Relaxed surfaces of Sr6Ru3O14 (P3)

Miller indices refer to the conventional cell with roughly a = 8.9 Å, c = 5.4 Å. A slab's termination, or an adsorbate's site, needn't be the most stable one. Unless it was free, the lattice is the bulk crystal's, which may come from another functional.

A (10-10) slab (28 O, 6 Ru and 12 Sr atoms, net moment 1.2 μB), relaxed in RPBE with the first 18 atoms held:
46
Lattice="10.6197 0 0 -4.8181 9.459 0 0 0 22.7666" pbc="T T F"
O 1.519 0.027 10.383
O 5.825 1.615 10.438
O 4.42 4.756 10.383
O -1.894 6.345 10.438
Sr -0.896 3.884 10.507
Sr 2.005 8.613 10.507
O 9.737 1.501 10.888
O 2.018 6.23 10.888
Ru 1.059 1.701 11.447
Ru 3.96 6.431 11.447
O 2.962 1.831 12.002
O 5.862 6.56 12.002
Sr 4.977 3.382 12.291
Sr -2.742 8.111 12.291
O 7.772 3.54 12.419
O 0.053 8.27 12.419
O 0.557 3.304 12.51
O 3.457 8.034 12.51
O 5.064 2.313 7.853
O -2.655 7.042 7.853
O 7.663 0.719 8.507
O -0.056 5.449 8.507
Ru 6.573 2.155 8.791
Ru -1.145 6.884 8.791
Sr 10.093 0.096 9.07
O 7.514 3.668 9.076
Sr 2.374 4.826 9.07
O -0.205 8.397 9.076
Sr 3.502 1.169 9.595
Sr 6.403 5.898 9.595
O 1.392 2.735 9.771
O 4.293 7.464 9.771
Sr 8.815 1.151 13.074
Sr 1.096 5.881 13.074
O 0.632 0.526 13.167
O 3.533 5.255 13.167
O 6.174 1.068 13.707
O -1.545 5.798 13.707
Ru 8.076 4.349 14.052
Ru 0.357 9.078 14.052
Sr 2.019 2.033 14.212
Sr 4.919 6.762 14.212
O 3.529 0.061 14.662
O 6.43 4.79 14.662
O 8.899 3.051 14.957
O 1.18 7.78 14.957

A (10-10) slab (28 O, 6 Ru and 12 Sr atoms, net moment 0.9 μB), relaxed in RPBE with the first 24 atoms held:
46
Lattice="10.6197 0 0 -4.8181 9.459 0 0 0 22.7666" pbc="T T F"
O 5.064 2.313 6.603
O -2.655 7.042 6.603
O 7.663 0.719 7.257
O -0.056 5.449 7.257
Ru 6.573 2.155 7.541
Ru -1.145 6.884 7.541
Sr 10.093 0.096 7.82
O 7.514 3.668 7.826
Sr 2.374 4.826 7.82
O -0.205 8.397 7.826
Sr 3.502 1.169 8.345
Sr 6.403 5.898 8.345
O 1.392 2.735 8.521
O 4.293 7.464 8.521
O 1.519 0.027 9.133
O 4.42 4.756 9.133
O 5.825 1.615 9.188
O -1.894 6.345 9.188
Sr -0.896 3.884 9.257
Sr 2.005 8.613 9.257
O 9.737 1.501 9.638
O 2.018 6.23 9.638
Ru 1.059 1.701 10.197
Ru 3.96 6.431 10.197
O 2.992 1.807 10.761
O 5.893 6.537 10.761
Sr 5.155 3.35 11.007
Sr -2.564 8.079 11.007
O 0.632 3.308 11.271
O 7.808 3.541 11.267
O 3.533 8.037 11.271
O 0.089 8.27 11.267
O 0.689 0.522 11.905
Sr 8.874 1.142 11.859
O 3.59 5.252 11.905
Sr 1.155 5.872 11.859
O 6.256 1.071 12.47
O -1.463 5.8 12.47
Ru 8.163 4.361 12.887
Ru 0.444 9.091 12.887
Sr 2.105 2.025 12.953
Sr 5.005 6.755 12.953
O 3.634 0.103 13.514
O 6.535 4.833 13.514
O 9.004 3.06 13.765
O 1.285 7.789 13.765

A (10-10) slab (28 O, 6 Ru and 12 Sr atoms, net moment 0.9 μB), relaxed in RPBE with the first 24 atoms held:
46
Lattice="10.6197 0 0 -4.8181 9.459 0 0 0 22.7666" pbc="T T F"
O 8.899 3.051 6.56
O 1.18 7.78 6.56
O 3.529 0.061 6.854
O 6.43 4.79 6.854
Sr 2.019 2.033 7.304
Sr 4.919 6.762 7.304
Ru 8.076 4.349 7.465
Ru 0.357 9.078 7.465
O 6.174 1.068 7.81
O -1.545 5.798 7.81
O 0.632 0.526 8.349
O 3.533 5.255 8.349
Sr 8.815 1.151 8.443
Sr 1.096 5.881 8.443
O 0.557 3.304 9.006
O 3.457 8.034 9.006
O 7.772 3.54 9.097
O 0.053 8.27 9.097
Sr 4.977 3.382 9.226
Sr -2.742 8.111 9.226
O 2.962 1.831 9.514
O 5.862 6.56 9.514
Ru 1.059 1.701 10.069
Ru 3.96 6.431 10.069
O 9.733 1.511 10.616
O 2.014 6.241 10.616
Sr -1.04 3.914 11.02
Sr 1.861 8.643 11.02
O 1.485 0.025 11.121
O 5.831 1.644 11.13
O 4.386 4.754 11.121
O -1.888 6.373 11.13
O 1.38 2.725 11.743
O 4.28 7.455 11.743
Sr 3.475 1.186 11.942
Sr 6.375 5.916 11.942
Sr 10.044 0.099 12.43
Sr 2.326 4.829 12.43
O 7.472 3.691 12.487
O -0.247 8.421 12.487
Ru 6.545 2.164 12.798
Ru -1.174 6.894 12.798
O 7.64 0.724 13.038
O -0.079 5.454 13.038
O 5.024 2.319 13.712
O -2.695 7.048 13.712

A (10-10) slab with C added as an adsorbate (1 C, 28 O, 6 Ru and 12 Sr atoms), relaxed in RPBE with the first 24 atoms held:
47
Lattice="-4.8181 9.459 0 -10.6197 0 0 0 0 22.7666" pbc="T T F"
O -1.721 3.051 6.56
O -9.44 7.78 6.56
O -7.091 0.061 6.854
O -4.19 4.79 6.854
Sr -8.601 2.033 7.304
Sr -5.7 6.762 7.304
Ru -2.544 4.349 7.465
Ru -10.263 9.078 7.465
O -4.446 1.068 7.81
O -12.165 5.798 7.81
O -9.988 0.526 8.349
O -7.087 5.255 8.349
Sr -1.804 1.151 8.443
Sr -9.523 5.881 8.443
O -10.063 3.304 9.006
O -7.162 8.034 9.006
O -2.848 3.54 9.097
O -10.566 8.27 9.097
Sr -5.643 3.382 9.226
Sr -13.362 8.111 9.226
O -7.658 1.831 9.514
O -4.757 6.56 9.514
Ru -9.561 1.701 10.069
Ru -6.66 6.431 10.069
O -0.865 1.565 10.614
O -8.593 6.182 10.615
O -12.633 6.285 10.754
Sr -11.636 4.151 11.011
O -9.186 0.024 11.122
O -4.771 1.626 11.119
O -6.183 4.797 11.109
Sr -8.813 8.538 11.09
O -9.167 2.684 11.727
O -6.392 7.507 11.698
Sr -4.013 6.056 11.9
Sr -7.162 1.041 11.971
Sr -0.601 0.133 12.423
O -3.159 3.681 12.506
Sr -8.225 4.777 12.47
O -10.792 8.428 12.594
Ru -4.077 2.176 12.748
O -3.023 0.76 13.095
O -10.6 5.407 13.098
Ru -11.422 6.99 13.573
O -5.587 2.346 13.665
O -13.215 7.026 13.795
C -10.821 7.274 15.126

A (10-10) slab with C added as an adsorbate (1 C, 28 O, 6 Ru and 12 Sr atoms, net moment 0.8 μB), relaxed in RPBE with the first 24 atoms held:
47
Lattice="-4.8181 9.459 0 -10.6197 0 0 0 0 22.7666" pbc="T T F"
O -5.556 2.313 6.603
O -13.274 7.042 6.603
O -2.956 0.719 7.257
O -10.675 5.449 7.257
Ru -4.046 2.155 7.541
Ru -11.765 6.884 7.541
Sr -0.527 0.096 7.82
O -3.105 3.668 7.826
Sr -8.246 4.826 7.82
O -10.824 8.397 7.826
Sr -7.117 1.169 8.345
Sr -4.216 5.898 8.345
O -9.228 2.735 8.521
O -6.327 7.464 8.521
O -9.1 0.027 9.133
O -6.199 4.756 9.133
O -4.795 1.615 9.188
O -12.514 6.345 9.188
Sr -11.515 3.884 9.257
Sr -8.615 8.613 9.257
O -0.883 1.501 9.638
O -8.602 6.23 9.638
Ru -9.561 1.701 10.197
Ru -6.66 6.431 10.197
O -7.619 1.794 10.781
O -4.735 6.54 10.774
Sr -5.45 3.378 11.016
Sr -13.251 8.05 10.986
O -9.994 3.33 11.261
O -2.765 3.614 11.262
O -7.108 8.038 11.285
O -10.569 8.197 11.446
Sr -9.49 5.795 11.785
O -9.921 0.527 11.915
Sr -1.735 1.17 11.863
O -7.057 5.248 11.917
O -4.339 1.283 12.357
O -12.048 5.82 12.559
Ru -10.237 9.367 12.833
Ru -2.447 4.378 12.913
Sr -8.542 2.077 12.969
Sr -5.663 6.752 12.986
O -4.077 4.86 13.523
O -6.877 0.39 13.799
O -1.61 3.064 13.776
C -9.187 8.419 13.914
O -8.409 7.783 14.569
